Relaxed point defects in Ag2HgGeSe4 (I-4)

Each is one defect in a periodic cell, named by the atoms that it adds and removes. Nearby atoms may have rearranged, and its site needn't be the most stable one. Unless it was free, the lattice is the bulk crystal's, which may come from another functional.

One Se vacancy (Ag12Ge6Hg6Se23, charge +2), loosely relaxed in r2SCAN+rVV10:
47
Lattice="3.0144 -9.0432 -5.757 3.0144 9.0432 -5.757 9.0432 -3.0144 5.757" pbc="T T T"
Ag 6.047 -3.147 -8.725
Ge 9.045 -0.034 -8.618
Ag 5.984 3.058 -8.508
Se 7.851 -1.714 -7.386
Se 4.349 -4.557 -7.274
Se 4.418 1.302 -7.274
Hg 5.909 -0.604 -6.182
Ag 3.102 -2.782 -5.727
Hg 5.722 -5.989 -5.579
Ag 9.207 -3.204 -5.62
Se 10.832 -1.669 -4.359
Se 4.631 4.25 -4.449
Se 7.401 -4.411 -4.214
Se 13.536 -4.407 -4.221
Se 4.499 -7.736 -4.084
Se 4.631 -1.454 -4.096
Ge 12.06 -3.074 -2.908
Ge 6.038 -2.976 -2.897
Ag 2.878 0.183 -2.812
Ag 9.368 -0.35 -2.695
Ag 8.733 -6.1 -2.598
Ge 5.61 3.417 -2.523
Se 10.54 1.685 -1.654
Se 10.755 -10.549 -1.646
Se 10.621 -4.449 -1.606
Se 1.345 -1.583 -1.604
Se 7.38 -1.507 -1.566
Se 7.519 4.338 -1.627
Se 4.647 -4.349 -1.526
Se 4.603 1.667 -1.442
Se 7.37 -7.925 -1.292
Ag 6.423 -5.803 -0.394
Ag 11.913 -0.01 -0.299
Hg 9.035 -2.965 -0.056
Hg 2.994 -2.851 -0.014
Ag 0.031 -0.02 -0.02
Ag 6.12 0.109 0.034
Hg 9.518 -9.075 0.057
Hg 9.058 2.897 0.236
Se 7.597 -4.589 1.513
Se 4.443 -1.28 1.466
Se 10.449 -1.264 1.451
Se 10.568 -7.276 1.567
Se 7.515 1.447 1.725
Ge 9 -5.999 2.812
Ag 5.96 -2.933 2.785
Ge 9.056 0.029 2.862

One Se vacancy (Ag12Ge6Hg6Se23, charge -2), relaxed in r2SCAN+rVV10:
47
Lattice="3.0144 -9.0432 -5.757 3.0144 9.0432 -5.757 9.0432 -3.0144 5.757" pbc="T T T"
Ge 8.964 -0.123 -8.667
Ag 6.226 -3.229 -8.428
Ag 5.93 2.843 -8.447
Se 4.192 -4.521 -7.221
Se 7.443 -1.199 -7.247
Se 4.395 1.221 -7.06
Ag 8.684 -2.961 -5.891
Hg 5.921 -5.999 -5.815
Ag 15.016 -3.083 -5.721
Hg 12.048 -0.042 -5.733
Hg 5.786 5.951 -5.714
Ag 3.004 -2.715 -5.447
Hg 7.206 1.241 -5.375
Se 5.045 -1.468 -4.492
Se 10.663 -1.837 -4.334
Se 4.573 -7.696 -4.201
Se 7.438 -4.479 -4.173
Se 4.591 4.205 -4.204
Se 13.547 -4.472 -4.037
Ag 3.181 -0.277 -3.067
Ag 9.199 -6.122 -2.973
Ge 6.009 -2.98 -2.977
Ge 6.219 2.678 -2.982
Ge 11.99 2.951 -2.922
Ge 12.104 -3.006 -2.794
Ag 8.973 5.962 -2.84
Ag 9.406 -0.324 -2.651
Se 7.489 -7.755 -1.699
Se 10.676 -10.511 -1.577
Se 4.589 -4.343 -1.611
Se 1.316 -1.6 -1.644
Se 7.345 -1.542 -1.553
Se 4.441 1.588 -1.593
Se 10.643 -4.442 -1.523
Se 10.495 1.731 -1.531
Se 7.223 4.513 -1.524
Ag 6.195 -5.973 -0.354
Ag 11.95 0.03 -0.178
Ag 5.823 0.056 -0.053
Hg 8.998 -2.948 0.016
Hg 8.854 3.388 0.104
Se 7.689 1.257 1.382
Se 7.553 -4.718 1.476
Se 4.356 -1.473 1.489
Se 10.481 -7.446 1.565
Se 10.517 -1.401 1.579
Ge 9.053 -0.024 2.869

One Se vacancy (Ag12Ge6Hg6Se23, charge +1, atomic moments summing to 0.7 μB), relaxed in r2SCAN+rVV10:
47
Lattice="3.0144 -9.0432 -5.757 3.0144 9.0432 -5.757 9.0432 -3.0144 5.757" pbc="T T T"
Ag 5.984 -3.108 -8.635
Ag 6.026 3.041 -8.549
Se 7.799 -1.598 -7.374
Se 4.311 -4.588 -7.25
Se 4.386 1.374 -7.272
Hg 5.82 -0.53 -6.157
Hg 5.924 -6.04 -5.738
Ag 3.035 -2.867 -5.718
Hg 5.871 6.037 -5.66
Ag 9.067 -3.065 -5.61
Se 10.76 -1.653 -4.282
Se 4.557 -7.678 -4.154
Se 7.386 -4.395 -4.195
Se 13.505 -4.425 -4.225
Se 4.58 4.317 -4.196
Se 4.586 -1.516 -4.109
Ge 6.144 2.863 -3.01
Ge 6.042 -9.057 -2.913
Ge 12.077 -3.062 -2.904
Ge 6.023 -2.974 -2.863
Ag 8.934 6.014 -2.869
Ag 8.888 -6.064 -2.755
Ag 2.954 0.169 -2.77
Ag 9.42 -0.342 -2.518
Se 10.741 -10.548 -1.641
Se 10.644 -4.423 -1.569
Se 1.38 -1.592 -1.59
Se 7.302 4.459 -1.566
Se 4.625 -4.337 -1.494
Se 7.352 -1.501 -1.52
Se 4.641 1.693 -1.504
Se 10.619 1.706 -1.538
Se 7.439 -7.837 -1.434
Ag 6.508 -5.715 -0.471
Ag 12.051 0.072 -0.094
Hg 9.357 -9.119 0.027
Hg 9.043 -2.945 -0.007
Ag 0.035 -0.035 0.001
Ag 5.975 0.112 0.016
Hg 8.885 3.116 0.009
Se 7.605 -4.605 1.547
Se 4.418 -1.361 1.483
Se 10.475 -1.289 1.497
Se 10.52 -7.352 1.561
Se 7.577 1.421 1.583
Ge 9.023 -6.013 2.845
Ge 9.028 0.031 2.841

One Se vacancy (Ag12Ge6Hg6Se23, charge -1, atomic moments summing to 0.7 μB), relaxed in r2SCAN+rVV10:
47
Lattice="3.0144 -9.0432 -5.757 3.0144 9.0432 -5.757 9.0432 -3.0144 5.757" pbc="T T T"
Ag 6.024 -0.019 -11.439
Ge 8.991 -0.053 -8.655
Ag 5.854 2.782 -8.479
Ag 6.164 -3.067 -8.34
Se 4.191 -4.537 -7.211
Se 7.479 -1.077 -7.155
Se 4.396 1.161 -7.054
Hg 6.011 -5.935 -5.874
Ag 8.657 -2.97 -5.927
Hg 5.805 6.009 -5.78
Hg 12.094 -0.072 -5.715
Ag 2.995 -2.669 -5.429
Hg 7.457 0.959 -4.817
Se 5.086 -1.526 -4.489
Se 10.666 -1.854 -4.347
Se 4.638 -7.633 -4.228
Se 7.494 -4.498 -4.158
Se 4.472 4.346 -4.23
Se 13.529 -4.454 -4.091
Ag 3.173 -0.353 -3.137
Ge 6.044 2.849 -3.07
Ag 9.21 -6.201 -2.937
Ge 6.033 -3.031 -2.948
Ge 11.975 2.963 -2.949
Ge 12.086 -3.026 -2.793
Ag 9.246 -0.239 -2.841
Ag 9 5.925 -2.84
Se 1.286 -1.569 -1.664
Se 4.506 1.562 -1.673
Se 10.68 -10.53 -1.588
Se 7.47 -7.723 -1.608
Se 4.54 -4.391 -1.628
Se 7.346 -1.56 -1.553
Se 10.496 1.691 -1.594
Se 7.195 4.45 -1.575
Se 10.629 -4.458 -1.536
Ag 6.08 -6.002 -0.285
Ag 11.993 0.027 -0.255
Hg 9.048 -2.901 0.003
Ag 5.787 0.026 -0.039
Hg 8.875 3.321 0.082
Se 7.565 -4.705 1.43
Se 7.685 1.225 1.371
Se 4.346 -1.468 1.529
Se 10.483 -7.428 1.56
Se 10.552 -1.383 1.565
Ge 9.063 -0.044 2.861

One Ag vacancy (Ag11Ge6Hg6Se24, charge -1), relaxed in r2SCAN+rVV10:
47
Lattice="3.0144 -9.0432 -5.757 3.0144 9.0432 -5.757 9.0432 -3.0144 5.757" pbc="T T T"
Ge 9.043 -0.029 -8.659
Ag 6.033 -3.027 -8.632
Se 4.468 1.502 -7.523
Se 4.382 -4.611 -7.264
Se 7.671 -1.418 -7.293
Hg 5.949 0.114 -5.864
Ag 9.048 -3.013 -5.762
Ag 3.105 2.929 -5.84
Hg 5.941 -6.109 -5.663
Ag 3.092 -8.958 -5.637
Ag 2.952 -3.089 -5.64
Se 4.664 -1.62 -4.27
Se 4.623 4.392 -4.26
Se 7.454 -4.383 -4.228
Se 13.461 -4.39 -4.221
Se 10.671 -1.67 -4.237
Se 7.445 1.656 -4.244
Se 4.551 -7.582 -3.987
Ge 6.038 -3.011 -2.889
Ge 12.058 -3.027 -2.851
Ag 3.016 -0.055 -2.874
Ag 9.076 0.004 -2.907
Ge 6.017 3.013 -2.906
Ag 8.989 -6.053 -2.83
Se 4.566 -4.507 -1.801
Se 7.391 4.422 -1.554
Se 10.702 -10.45 -1.501
Se 7.382 -7.684 -1.483
Se 10.699 -4.47 -1.511
Se 1.319 -1.575 -1.498
Se 7.405 -1.579 -1.549
Se 4.628 1.624 -1.548
Se 10.694 1.607 -1.535
Ag 5.934 -5.934 -0.108
Hg 3.099 -3.102 -0.139
Hg 9.06 -3 0.001
Ag 6.015 0.027 -0.006
Hg 9.039 3.003 0
Hg 9.142 -8.929 0.105
Se 7.603 -4.67 1.505
Se 4.421 -1.405 1.502
Se 10.489 -1.345 1.537
Se 7.621 1.364 1.569
Se 10.556 -7.479 1.783
Ge 9.044 -6.02 2.858
Ag 6.049 -2.996 2.886
Ge 9.054 -0.005 2.899

One Hg vacancy (Ag12Ge6Hg5Se24, charge -2), relaxed in r2SCAN+rVV10:
47
Lattice="3.0144 -9.0432 -5.757 3.0144 9.0432 -5.757 9.0432 -3.0144 5.757" pbc="T T T"
Ag 6.049 -0.005 -11.466
Ge 9.004 -0.038 -8.581
Ag 6.212 -2.868 -8.383
Ag 5.871 2.866 -8.419
Se 4.336 -4.543 -7.274
Se 7.532 -1.032 -7.063
Se 4.498 1.098 -7.062
Ag 8.861 -2.914 -5.924
Ag 3.163 2.979 -5.91
Hg 6.021 -5.996 -5.778
Hg 6.03 5.969 -5.783
Hg 12.004 -0.003 -5.729
Ag 3.062 -2.86 -5.57
Ag 8.974 2.845 -5.612
Se 7.076 1.539 -4.461
Se 4.968 -1.543 -4.449
Se 4.63 -7.634 -4.182
Se 7.483 -4.402 -4.211
Se 10.589 -1.678 -4.22
Se 4.539 4.448 -4.165
Se 13.485 -4.389 -4.146
Ag 3.182 -0.203 -3.078
Ag 8.865 0.159 -3.1
Ge 6.034 2.987 -2.96
Ag 9.104 -6.061 -2.906
Ge 5.981 -3.017 -2.948
Ag 9.048 6.001 -2.868
Ge 12.079 -2.946 -2.815
Se 7.418 -7.6 -1.563
Se 1.387 -1.579 -1.58
Se 7.402 -1.609 -1.592
Se 4.61 1.608 -1.598
Se 10.658 1.564 -1.595
Se 10.703 -10.453 -1.538
Se 4.694 -4.486 -1.544
Se 10.693 -4.448 -1.543
Se 7.342 4.426 -1.533
Ag 5.999 -0.006 -0.056
Hg 9.067 -2.962 -0.025
Hg 9.091 3.078 -0.005
Se 7.644 -4.696 1.502
Se 4.409 -1.377 1.543
Se 10.536 -1.356 1.538
Se 7.67 1.323 1.485
Se 10.507 -7.433 1.576
Ge 9.054 -6.049 2.869
Ge 9.093 -0.007 2.875

One Ge vacancy (Ag12Ge5Hg6Se24, charge -4), relaxed in r2SCAN+rVV10:
47
Lattice="3.0144 -9.0432 -5.757 3.0144 9.0432 -5.757 9.0432 -3.0144 5.757" pbc="T T T"
Ag 6.02 0.03 -11.488
Ag 5.841 -3.649 -8.781
Ag 5.879 3.112 -8.124
Se 7.765 -1.651 -7.457
Se 4.205 -4.8 -7.118
Se 4.393 1.282 -6.936
Hg 5.98 -6.761 -5.832
Ag 8.759 2.859 -5.804
Ag 9.175 -3.256 -5.711
Ag 3.058 3.243 -5.653
Hg 5.176 6.165 -5.739
Hg 7.07 -0.047 -5.626
Se 4.895 -1.717 -4.419
Se 7.349 -4.551 -4.31
Se 10.694 -1.669 -4.162
Se 4.863 4.33 -4.114
Se 7.335 1.737 -3.956
Se 4.478 -7.679 -3.941
Se 13.626 -4.39 -3.934
Ag 9.151 -6.107 -3.132
Ag 9.178 0.194 -2.977
Ge 6.112 -9.147 -2.916
Ge 6.052 -3.147 -2.917
Ag 8.81 6.009 -2.87
Ag 3.591 -0.146 -2.821
Ge 12.117 -2.937 -2.691
Se 1.347 -1.333 -1.854
Se 4.717 1.88 -1.781
Se 7.395 -1.569 -1.658
Se 7.288 4.27 -1.748
Se 10.574 -10.529 -1.635
Se 7.405 -7.618 -1.589
Se 10.599 -4.387 -1.56
Se 4.597 -4.202 -1.369
Se 10.67 1.823 -1.438
Ag 5.891 0.17 -0.227
Hg 9.058 -9.02 -0.01
Ag 12.008 -5.887 0.035
Hg 8.999 3.871 -0.011
Hg 8.95 -2.827 0.057
Se 4.354 -1.345 1.312
Se 7.769 1.363 1.303
Se 7.554 -4.726 1.37
Se 10.48 -7.399 1.602
Se 10.501 -1.363 1.611
Ge 8.953 -5.989 2.808
Ge 8.96 0.007 2.821

One Ge vacancy (Ag12Ge5Hg6Se24, charge -3, atomic moments summing to 0.7 μB), loosely relaxed in r2SCAN+rVV10:
47
Lattice="3.0144 -9.0432 -5.757 3.0144 9.0432 -5.757 9.0432 -3.0144 5.757" pbc="T T T"
Ag 5.982 -3.462 -8.746
Ge 9.068 -0.08 -8.656
Ag 5.912 3.087 -8.22
Se 7.691 -1.602 -7.427
Se 4.323 -4.782 -7.143
Se 4.37 1.286 -7.015
Hg 6.056 -6.751 -5.816
Ag 9.157 -3.196 -5.758
Ag 3.051 -2.912 -5.758
Ag 8.808 2.891 -5.777
Hg 6.792 0.05 -5.681
Ag 3.007 3.199 -5.71
Hg 5.417 6.076 -5.695
Se 7.312 -4.482 -4.346
Se 4.811 -1.616 -4.346
Se 10.682 -1.672 -4.187
Se 4.781 4.2 -4.159
Se 4.474 -7.661 -3.989
Se 13.6 -4.402 -4.013
Se 7.421 1.746 -3.967
Ag 9.071 -6.094 -3.135
Ge 6.036 -3.079 -2.926
Ag 9.137 0.118 -2.907
Ge 12.107 -2.988 -2.759
Ag 3.382 -0.001 -2.785
Ag 8.853 6.012 -2.796
Se 7.239 4.323 -1.767
Se 1.357 -1.425 -1.742
Se 4.82 1.84 -1.748
Se 10.617 -10.483 -1.62
Se 7.385 -7.619 -1.584
Se 10.613 -4.445 -1.592
Se 7.409 -1.58 -1.604
Se 10.65 1.789 -1.458
Se 4.622 -4.233 -1.402
Ag 5.898 0.127 -0.173
Ag 12.045 -12.023 0.012
Hg 9.046 -9.019 -0.011
Hg 9 -2.925 0.041
Hg 8.922 3.744 -0.021
Se 7.771 1.367 1.336
Se 7.576 -4.709 1.445
Se 4.351 -1.352 1.384
Se 10.505 -7.4 1.573
Se 10.497 -1.382 1.594
Ge 9.001 -6.018 2.826
Ge 9.016 0.032 2.837

One interstitial Se atom (Ag12Ge6Hg6Se25, charge -2), relaxed in r2SCAN+rVV10:
49
Lattice="3.0144 -9.0432 -5.757 3.0144 9.0432 -5.757 9.0432 -3.0144 5.757" pbc="T T T"
Ag 5.888 -2.614 -8.904
Ag 5.686 2.859 -8.487
Se 4.562 -4.567 -7.459
Se 7.749 -1.507 -7.32
Se 3.942 1.594 -6.878
Hg 6.041 0.185 -6.263
Ag 9.148 -3.365 -5.933
Hg 5.827 -6.103 -5.677
Ag 3.358 -3.339 -5.546
Hg 11.715 -0.168 -5.062
Se 4.929 -1.675 -4.341
Se 7.362 1.628 -4.344
Se 4.505 -7.816 -4.151
Se 7.451 -4.542 -4.219
Se 4.667 4.467 -4.221
Se 13.264 -3.793 -4.131
Se 10.093 -1.895 -3.984
Ag 3.467 0.334 -3.27
Ge 6.111 -9.09 -2.883
Ge 6.007 -3.194 -2.859
Ge 6.107 3.103 -2.945
Ge 12.007 2.934 -2.684
Ag 8.912 -5.969 -2.574
Ge 11.781 -2.924 -2.622
Ag 8.094 -0.173 -2.643
Se 10.448 1.115 -2.601
Se 2.014 -1.583 -2.151
Se 4.645 -4.696 -1.593
Se 7.698 4.241 -1.565
Se 4.756 1.743 -1.504
Se 7.456 -7.817 -1.379
Se 10.789 -4.637 -1.292
Se 10.836 -10.375 -1.187
Se 7.306 -2.099 -1.189
Ag 0.675 -0.104 -0.529
Se 11.686 3.319 -0.276
Ag 6.25 0.057 -0.201
Ag 11.208 0.531 -0.209
Hg 3.051 -3.007 -0.144
Ag 6.223 -5.993 0.139
Hg 9.217 2.665 0.191
Hg 9.385 -3.315 0.424
Se 10.455 -7.427 1.485
Se 4.529 -1.32 1.477
Se 10.458 -1.178 1.535
Se 7.535 1.382 1.698
Se 7.621 -4.568 1.808
Ge 8.995 -0.004 3.026
Ag 6.064 -2.707 3.145

One interstitial Se atom (Ag12Ge6Hg6Se25, charge -1, atomic moments summing to 0.7 μB), loosely relaxed in r2SCAN+rVV10:
49
Lattice="3.0144 -9.0432 -5.757 3.0144 9.0432 -5.757 9.0432 -3.0144 5.757" pbc="T T T"
Ag 5.992 -2.503 -9.138
Ag 5.843 3.01 -8.692
Se 4.595 -4.521 -7.566
Se 7.688 -1.481 -7.38
Se 4.336 1.539 -7.079
Ag 3.298 -3.085 -5.882
Hg 6.071 -0.079 -5.85
Hg 5.875 -5.968 -5.762
Ag 9.043 -3.132 -5.82
Hg 6.001 6.009 -5.795
Ag 3.335 8.639 -5.672
Hg 12.159 -0.132 -5.573
Se 13.085 -3.958 -4.282
Se 7.409 1.699 -4.312
Se 4.604 -7.698 -4.177
Se 7.424 -4.422 -4.204
Se 4.694 -1.654 -4.189
Se 10.358 -1.58 -4.206
Se 4.648 4.425 -4.102
Ag 3.233 0.264 -3.014
Ge 6.088 -9.035 -2.863
Ge 6.085 3.043 -2.867
Ge 5.995 -3.108 -2.814
Ag 8.383 -0.148 -2.817
Ge 11.899 -2.735 -2.731
Ge 12.08 2.862 -2.736
Ag 8.957 -5.89 -2.644
Ag 9.115 6.215 -2.615
Se 10.811 0.826 -2.452
Se 1.72 -1.553 -1.823
Se 4.636 -4.58 -1.541
Se 7.531 4.344 -1.483
Se 7.457 -7.735 -1.426
Se 10.751 -4.387 -1.414
Se 4.735 1.684 -1.439
Se 10.949 -10.517 -1.275
Se 7.351 -1.89 -1.289
Se 11.335 2.831 -0.21
Ag 6.204 -5.981 0.049
Ag 6.04 -0.04 -0.019
Ag 11.822 0.233 -0.022
Hg 8.784 2.705 0.151
Hg 9.115 -3.329 0.317
Se 10.566 -7.27 1.359
Se 10.402 -1.311 1.509
Se 4.459 -1.421 1.594
Se 7.556 -4.705 1.848
Se 7.433 1.271 1.802
Ge 9.066 -0.022 2.98

One interstitial Ag atom (Ag13Ge6Hg6Se24, charge +1), relaxed in r2SCAN+rVV10:
49
Lattice="3.0144 -9.0432 -5.757 3.0144 9.0432 -5.757 9.0432 -3.0144 5.757" pbc="T T T"
Ag 5.874 -2.996 -8.602
Ge 9.046 -0.023 -8.645
Se 7.628 -1.411 -7.337
Se 4.414 1.522 -7.273
Se 4.411 -4.833 -7.193
Hg 6.033 0.03 -5.778
Ag 9.036 2.928 -5.825
Ag 9.007 -2.889 -5.733
Ag 3.024 3.001 -5.65
Hg 6.038 5.97 -5.725
Hg 6.302 -6.116 -5.529
Se 13.479 -4.183 -4.301
Se 4.658 -1.693 -4.281
Se 4.63 -7.646 -4.182
Se 10.635 -1.53 -4.242
Se 7.416 1.682 -4.215
Se 4.57 4.437 -4.152
Se 7.567 -4.341 -4.125
Ag 12.063 -6.031 -2.953
Ag 9.217 -6.072 -2.864
Ag 3.007 -5.963 -2.892
Ge 6.031 -3.024 -2.873
Ge 12.059 -2.842 -2.878
Ag 3.041 -0.127 -2.934
Ag 9.041 0.078 -2.89
Ge 5.994 3.028 -2.877
Ag 9.002 5.943 -2.841
Se 7.43 -7.621 -1.611
Se 7.388 -1.544 -1.587
Se 4.577 1.591 -1.619
Se 10.635 -10.538 -1.536
Se 4.677 -4.435 -1.536
Se 10.653 -4.19 -1.47
Se 1.409 -1.655 -1.544
Se 10.753 1.552 -1.525
Se 7.296 4.453 -1.474
Hg 9.074 3.037 -0.183
Ag 12.066 -5.992 -0.104
Ag 5.839 -0.066 -0.109
Ag 0.194 0.088 -0.11
Hg 9.067 -8.981 -0.041
Hg 8.738 -2.918 0.173
Se 7.655 1.174 1.426
Se 10.492 -7.356 1.488
Se 10.474 -1.477 1.541
Se 7.546 -4.768 1.566
Se 4.431 -1.414 1.566
Ge 9.071 -6.052 2.869
Ge 9.051 -0.154 2.894

One interstitial Hg atom (Ag12Ge6Hg7Se24, charge +2), loosely relaxed in r2SCAN+rVV10:
49
Lattice="3.0144 -9.0432 -5.757 3.0144 9.0432 -5.757 9.0432 -3.0144 5.757" pbc="T T T"
Ag 6.051 -2.846 -8.674
Se 4.494 -4.461 -7.3
Se 7.576 -1.225 -7.298
Se 4.347 1.516 -7.338
Hg 5.972 5.451 -6.01
Ag 8.915 -2.776 -5.805
Hg 6.097 -5.894 -5.72
Hg 5.819 0.07 -5.719
Hg 11.963 0.205 -5.629
Ag 9.209 2.92 -5.476
Se 4.589 -7.541 -4.259
Se 13.49 -4.306 -4.303
Se 10.656 -1.621 -4.298
Se 7.557 -4.302 -4.207
Se 4.562 -1.69 -4.215
Se 7.364 1.649 -4.214
Se 4.531 4.389 -4.15
Ag 9.033 4.501 -3.064
Ag 9.033 -0.038 -2.95
Ge 5.933 -8.889 -2.864
Ag 9.146 -6.005 -2.91
Ge 6.07 -2.982 -2.915
Ge 12.094 -2.954 -2.948
Ag 3.083 -5.971 -2.781
Ag 3.021 -0.072 -2.796
Ge 5.916 2.944 -2.846
Se 10.688 1.62 -1.684
Se 7.428 -7.54 -1.593
Se 10.684 -4.304 -1.59
Se 7.248 -1.405 -1.553
Se 4.942 -4.568 -1.529
Se 1.481 -1.727 -1.468
Se 4.582 1.559 -1.474
Se 10.939 -10.238 -1.371
Se 7.18 4.403 -1.425
Hg 9.255 -2.472 -0.341
Ag 12.009 -5.95 -0.107
Hg 9.148 3.076 -0.103
Ag 0.175 -0.075 -0.011
Ag 11.998 0.094 -0.037
Ag 5.955 0.072 0.217
Se 8.062 -4.591 1.303
Se 4.054 -1.336 1.357
Se 10.618 -7.401 1.542
Se 7.739 1.426 1.5
Se 10.578 -1.346 1.607
Ge 9.174 -6.036 2.829
Hg 6.079 -1.715 2.772
Ge 9.222 0.155 2.843

One interstitial Ge atom (Ag12Ge7Hg6Se24, charge +2), loosely relaxed in r2SCAN+rVV10:
49
Lattice="3.0144 -9.0432 -5.757 3.0144 9.0432 -5.757 9.0432 -3.0144 5.757" pbc="T T T"
Ag 6.065 -0.25 -11.224
Ag 6.73 -2.472 -9.337
Ag 6.026 2.891 -8.61
Se 4.306 -4.822 -7.332
Se 7.682 -1.225 -7.28
Se 4.261 1.497 -7.213
Hg 6.233 -6.036 -5.735
Hg 5.946 0.141 -5.69
Ag 8.799 -2.724 -5.519
Se 4.705 4.328 -4.471
Se 4.675 -7.66 -4.259
Se 4.681 -1.77 -4.348
Se 13.215 -4.522 -4.178
Se 10.664 -1.586 -4.176
Se 7.492 1.676 -4.165
Se 7.528 -4.453 -4.109
Ag 9.301 -6.176 -2.984
Ge 6.119 -8.947 -2.858
Ge 6.018 -3.085 -2.883
Ag 3.151 -0.238 -2.907
Ge 5.974 3.025 -2.947
Ge 11.954 -2.98 -2.769
Ag 8.959 -0.078 -2.828
Ag 8.95 5.916 -2.787
Se 4.622 1.554 -1.656
Se 7.496 -7.507 -1.571
Se 4.608 -4.465 -1.567
Se 10.774 1.521 -1.617
Se 10.596 -4.419 -1.487
Se 1.338 -1.594 -1.515
Se 7.261 -1.585 -1.506
Se 7.026 4.597 -1.459
Se 10.56 -10.702 -1.268
Hg 9.125 3.329 -0.899
Ag 12.087 -6.064 -0.148
Hg 3.244 -2.773 -0.094
Hg 9.008 -8.932 0.02
Ag 6.008 -6.028 -0.041
Hg 8.823 -3.058 -0.038
Ag 6.072 0.231 0.04
Ag 11.781 -0.16 0.24
Se 10.573 -7.412 1.516
Se 7.574 -4.741 1.601
Se 4.568 -1.274 1.596
Se 7.942 1.241 1.553
Se 10.347 -1.686 1.704
Ge 10.546 1.894 1.722
Ge 9.142 -6.059 2.81
Ge 8.878 -0.386 3.056

One interstitial Ge atom (Ag12Ge7Hg6Se24, charge +1, atomic moments summing to 0.7 μB), loosely relaxed in r2SCAN+rVV10:
49
Lattice="3.0144 -9.0432 -5.757 3.0144 9.0432 -5.757 9.0432 -3.0144 5.757" pbc="T T T"
Ag 6.045 -0.281 -11.252
Ag 6.729 -2.49 -9.317
Ag 6.024 2.9 -8.629
Se 4.313 -4.774 -7.339
Se 7.722 -1.249 -7.28
Se 4.284 1.515 -7.217
Hg 6.177 -6.019 -5.767
Hg 11.965 0.084 -5.753
Hg 5.96 0.128 -5.748
Ag 8.855 -2.799 -5.528
Se 4.724 4.309 -4.456
Se 4.659 -7.677 -4.282
Se 4.699 -1.757 -4.343
Se 7.509 1.658 -4.196
Se 13.261 -4.573 -4.125
Se 7.513 -4.476 -4.113
Se 10.556 -1.48 -4.146
Ag 9.354 -6.115 -2.963
Ge 6 2.994 -2.954
Ge 6.116 -8.947 -2.878
Ge 6.025 -3.086 -2.88
Ag 3.159 -0.229 -2.906
Ge 11.94 -2.923 -2.826
Ag 8.836 -0.071 -2.769
Ag 8.957 5.926 -2.773
Se 7.508 -7.492 -1.623
Se 4.599 -4.465 -1.575
Se 1.337 -1.608 -1.552
Se 10.753 1.485 -1.632
Se 4.626 1.557 -1.647
Se 10.615 -4.365 -1.455
Se 7.063 4.559 -1.483
Se 7.219 -1.61 -1.434
Se 10.566 -10.683 -1.269
Hg 9.197 3.381 -0.729
Ag 6.027 -6.031 -0.069
Ag 12.074 -6.049 -0.118
Hg 3.199 -2.794 -0.084
Hg 8.834 -3.075 -0.002
Ag 6.061 0.266 0.079
Ag 11.799 -0.194 0.213
Se 10.544 -7.425 1.488
Se 7.949 1.304 1.515
Se 7.553 -4.752 1.617
Se 4.557 -1.287 1.585
Se 10.339 -1.68 1.725
Ge 10.665 1.829 1.661
Ge 9.113 -6.096 2.815
Ge 8.867 -0.327 3.039

Se in place of one Ag atom (Ag11Ge6Hg6Se25, charge +3), relaxed in r2SCAN+rVV10:
48
Lattice="3.0144 -9.0432 -5.757 3.0144 9.0432 -5.757 9.0432 -3.0144 5.757" pbc="T T T"
Ag 6.019 -3.062 -8.673
Ge 9.037 -0.115 -8.566
Se 4.292 -4.541 -7.301
Se 7.6 -1.464 -7.288
Se 4.429 1.416 -7.347
Hg 6.204 -5.733 -6.017
Ag 3.046 2.93 -5.766
Ag 8.956 -3.037 -5.716
Hg 6.026 0.042 -5.713
Hg 12 0.127 -5.621
Hg 6.326 5.848 -5.477
Se 4.697 -7.691 -4.322
Se 13.439 -4.464 -4.258
Se 10.63 -1.664 -4.272
Se 4.587 -1.63 -4.221
Se 7.487 1.647 -4.217
Se 4.6 4.337 -4.234
Se 7.439 -4.422 -4.133
Ag 3.03 -6.096 -3.001
Ge 5.993 -3.003 -2.884
Ge 12.058 -2.964 -2.901
Ag 9.015 -0.065 -2.887
Ge 6.023 2.964 -2.902
Ge 11.936 3.022 -2.88
Ag 8.996 -6.123 -2.797
Ag 2.995 -0.066 -2.828
Ag 8.96 6.04 -2.833
Se 10.618 -10.398 -1.58
Se 4.588 -4.468 -1.621
Se 10.691 -4.435 -1.642
Se 4.644 1.566 -1.554
Se 7.286 -7.622 -1.497
Se 7.363 -1.615 -1.523
Se 10.701 1.516 -1.548
Se 7.315 4.443 -1.542
Se 1.416 -1.642 -1.403
Hg 8.929 2.894 -0.201
Hg 9.068 -3.018 -0.073
Ag 5.995 -5.909 0.037
Ag 11.995 -5.934 0
Se 0.122 -0.046 0.011
Ag 6.148 0.107 -0.026
Se 10.502 -1.432 1.531
Se 4.529 -1.271 1.543
Se 10.486 -7.296 1.604
Se 7.61 -4.573 1.562
Se 7.66 1.399 1.6
Ge 9.113 -0.024 2.823
